Relaxed point defects in Zn4SiTe6 (P-42m)

Each is one defect in a periodic cell, named by the atoms that it adds and removes. Nearby atoms may have rearranged, and its site needn't be the most stable one. Unless it was free, the lattice is the bulk crystal's, which may come from another functional.

One interstitial H atom (HSi8Te48Zn32, charge +1), loosely relaxed in r2SCAN+rVV10:
89
Lattice="12.1453 0 0 0 12.1453 0 0 0 17.2737" pbc="T T T"
Zn 3.053 0.008 0.046
Zn 9.086 0 0.032
Zn 0.007 3.05 0.047
Zn 6.053 3.058 0.002
Zn 3.065 6.059 0.004
Zn 9.106 6.08 0.011
Zn 6.078 9.106 0.011
Zn 12.144 9.086 0.027
Te 7.618 1.58 1.541
Te 1.577 7.618 1.538
Te 10.583 10.582 1.545
Te 1.571 1.57 1.564
Te 4.502 4.502 1.563
Te 10.575 4.518 1.555
Te 7.645 7.646 1.551
Te 4.518 10.574 1.556
Si 0.002 0 2.794
Si 6.078 0.001 2.798
Si 0.003 6.076 2.798
Si 6.078 6.077 2.786
Te 4.521 1.558 4.054
Te 10.594 1.558 4.051
Te 1.56 4.522 4.056
Te 7.628 4.53 4.061
Te 4.53 7.629 4.058
Te 10.595 7.64 4.051
Te 1.559 10.593 4.053
Te 7.639 10.594 4.055
Zn 9.124 0.002 5.59
Zn 6.07 3.047 5.588
Zn 12.14 3.05 5.587
Zn 3.043 6.08 5.59
Zn 9.112 6.091 5.59
Zn -0.001 9.125 5.59
Zn 6.086 9.113 5.591
Zn 3.049 12.143 5.588
Te 1.528 1.53 7.094
Te 7.607 1.534 7.093
Te 4.551 4.556 7.112
Te 10.627 4.567 7.11
Te 1.533 7.616 7.1
Te 7.61 7.612 7.115
Te 4.562 10.627 7.112
Te 10.627 10.628 7.121
Zn 0.014 0.014 8.625
Zn 6.105 0.001 8.625
Zn 3.033 3.034 8.597
Zn 9.097 3.061 8.596
Zn 0.003 6.105 8.627
Zn 6.083 6.084 8.632
Zn 3.059 9.105 8.612
Zn 9.118 9.117 8.634
Te 10.599 1.543 10.128
Te 4.588 1.572 10.127
Te 1.568 4.581 10.13
Te 7.622 4.564 10.149
Te 1.546 10.615 10.144
Te 4.564 7.618 10.151
Te 10.627 7.619 10.164
Te 7.618 10.624 10.164
Zn 12.029 3.217 11.547
Zn 3.239 12.036 11.556
Zn 9.097 0.028 11.681
Zn 6.106 3.067 11.678
Zn 3.068 6.098 11.679
Zn 9.105 6.103 11.677
Zn 0.031 9.095 11.682
Zn 6.105 9.098 11.679
Te 1.353 1.354 12.948
Te 7.616 1.555 13.226
Te 4.539 4.534 13.208
Te 10.575 4.543 13.238
Te 1.561 7.612 13.227
Te 7.629 7.623 13.235
Te 4.55 10.571 13.242
Te 10.592 10.589 13.203
H 2.153 2.268 14.139
Si 6.084 0.004 14.506
Si 0.008 6.077 14.503
Si 6.079 6.075 14.505
Si 12.06 12.06 14.614
Te 4.484 1.566 15.726
Te 1.57 4.483 15.734
Te 7.645 4.503 15.739
Te 4.505 7.644 15.734
Te 10.58 7.642 15.733
Te 7.648 10.578 15.738
Te 10.565 1.589 15.756
Te 1.59 10.565 15.755

One interstitial H atom (HSi8Te48Zn32, charge -1), loosely relaxed in r2SCAN+rVV10:
89
Lattice="12.1453 0 0 0 12.1453 0 0 0 17.2737" pbc="T T T"
Zn 6.095 2.996 0.015
Zn 9.15 6.05 0.014
Zn 3.047 6.055 0.03
Zn 0.01 9.092 0.046
Zn 6.091 9.098 0.03
Zn 3.054 12.134 0.048
H 10.89 1.256 1.443
Te 7.676 1.505 1.521
Te 1.682 1.653 1.527
Te 10.639 4.47 1.523
Te 10.492 10.462 1.526
Te 4.528 4.479 1.559
Te 1.589 7.619 1.584
Te 7.667 7.617 1.559
Te 4.527 10.556 1.584
Si 11.724 0.42 2.392
Si 0.019 6.041 2.805
Si 6.09 6.055 2.802
Si 6.105 12.126 2.805
Te 1.359 10.785 3.894
Te 7.657 4.488 4.043
Te 4.559 1.525 4.08
Te 1.561 4.497 4.102
Te 4.532 7.613 4.06
Te 10.621 7.586 4.08
Te 7.649 10.584 4.102
Te 10.471 1.675 4.264
Zn 0.073 9.204 5.48
Zn 2.941 12.071 5.479
Zn 6.106 3.017 5.598
Zn 9.129 6.039 5.598
Zn 3.042 6.076 5.607
Zn 6.07 9.104 5.607
Zn 0.019 3.029 5.682
Zn 9.116 12.127 5.682
Te 1.574 1.505 7.136
Te 4.564 4.535 7.112
Te 1.52 7.633 7.08
Te 7.612 7.581 7.113
Te 4.512 10.626 7.08
Te 10.64 10.572 7.136
Te 7.588 1.523 7.18
Te 10.623 4.558 7.18
Zn 3.063 3.027 8.644
Zn 0.023 6.112 8.641
Zn 6.092 6.054 8.64
Zn 3.048 9.098 8.606
Zn 9.119 9.083 8.644
Zn 0.01 12.136 8.63
Zn 6.034 12.123 8.641
Zn 9.123 3.023 8.679
Te 4.554 7.592 10.142
Te 1.542 10.604 10.142
Te 4.544 1.52 10.189
Te 10.636 1.509 10.181
Te 7.611 4.535 10.182
Te 1.551 4.552 10.155
Te 10.626 7.602 10.189
Te 7.593 10.594 10.155
Zn 0.031 3.03 11.683
Zn 6.093 3.019 11.698
Zn 3.065 6.067 11.686
Zn 9.127 6.052 11.697
Zn 0.027 9.118 11.682
Zn 6.078 9.08 11.686
Zn 3.029 12.118 11.682
Zn 9.116 12.114 11.683
Te 1.564 1.525 13.226
Te 7.63 1.516 13.227
Te 4.55 4.517 13.228
Te 10.628 4.515 13.226
Te 1.572 7.63 13.208
Te 7.628 7.595 13.227
Te 4.515 10.573 13.208
Te 10.621 10.582 13.227
Si 0.023 6.087 14.487
Si 6.085 6.06 14.526
Si 0.018 12.129 14.512
Si 6.057 12.122 14.488
Te 4.506 1.547 15.736
Te 10.601 1.546 15.734
Te 1.61 4.53 15.685
Te 7.661 4.484 15.745
Te 10.598 7.638 15.736
Te 7.616 10.534 15.683
Te 4.512 7.634 15.759
Te 1.584 10.562 15.768
Zn 0.102 3.027 17.235
Zn 9.119 12.043 17.231

One interstitial H atom (HSi8Te48Zn32, atomic moments summing to 0.6 μB), loosely relaxed in r2SCAN+rVV10:
89
Lattice="12.1453 0 0 0 12.1453 0 0 0 17.2737" pbc="T T T"
Zn 6.094 3.016 0.023
Zn 3.046 6.105 0.043
Zn 9.13 6.051 0.023
Zn 6.04 9.1 0.043
H 10.506 1.64 1.393
Te 1.578 1.624 1.456
Te 4.521 4.501 1.547
Te 7.645 7.625 1.547
Te 10.521 10.568 1.456
Te 7.641 1.499 1.551
Te 10.646 4.504 1.552
Te 1.582 7.695 1.586
Te 4.45 10.564 1.586
Si 11.476 0.67 2.006
Si 0.021 6.104 2.804
Si 6.09 6.056 2.802
Si 6.042 12.124 2.803
Te 1.596 4.531 4.035
Te 7.65 4.495 4.045
Te 7.614 10.55 4.035
Te 4.507 1.517 4.094
Te 4.535 7.611 4.063
Te 10.629 7.638 4.094
Te 1.389 10.756 4.084
Te 11.149 0.996 4.481
Zn 6.09 3.014 5.586
Zn 3.071 6.058 5.614
Zn 9.132 6.056 5.586
Zn 0.098 9.126 5.62
Zn 6.087 9.074 5.614
Zn 3.019 12.048 5.62
Zn 0.137 3.115 5.669
Zn 9.03 12.008 5.669
Te 7.618 1.508 7.119
Te 4.578 4.521 7.125
Te 10.637 4.528 7.119
Te 1.554 7.561 7.14
Te 7.624 7.568 7.125
Te 4.584 10.592 7.14
Te 1.611 1.529 7.186
Te 10.617 10.534 7.186
Zn 9.143 3.002 8.642
Zn 6.1 6.046 8.647
Zn 3.07 9.075 8.643
Zn 0.002 12.143 8.634
Zn 3.099 3.031 8.698
Zn 0.024 6.048 8.662
Zn 9.114 9.046 8.698
Zn 6.097 12.122 8.662
Te 1.541 10.604 10.128
Te 4.59 1.509 10.196
Te 10.633 1.513 10.182
Te 1.558 4.532 10.186
Te 7.632 4.513 10.158
Te 4.572 7.574 10.168
Te 10.636 7.556 10.196
Te 7.614 10.587 10.187
Zn 0.019 3.029 11.696
Zn 6.113 3.024 11.703
Zn 9.121 6.032 11.703
Zn 3.061 6.067 11.702
Zn 0.019 9.117 11.665
Zn 6.079 9.084 11.703
Zn 3.028 12.126 11.665
Zn 9.116 12.126 11.696
Te 1.566 1.533 13.221
Te 7.623 1.514 13.245
Te 4.557 4.512 13.228
Te 10.631 4.522 13.245
Te 7.633 7.588 13.228
Te 1.576 7.654 13.198
Te 4.492 10.57 13.198
Te 10.612 10.579 13.221
Si 0.022 6.118 14.471
Si 6.091 6.054 14.523
Si 0.007 12.139 14.484
Si 6.027 12.124 14.472
Te 4.503 1.561 15.749
Te 10.575 1.571 15.689
Te 7.669 4.476 15.75
Te 1.627 4.578 15.674
Te 4.509 7.637 15.741
Te 10.585 7.642 15.749
Te 7.567 10.518 15.674
Te 1.586 10.559 15.71
Zn 0.06 3.128 17.155
Zn 9.017 12.085 17.154
Zn 0.025 9.12 17.259
Zn 3.026 12.12 17.259
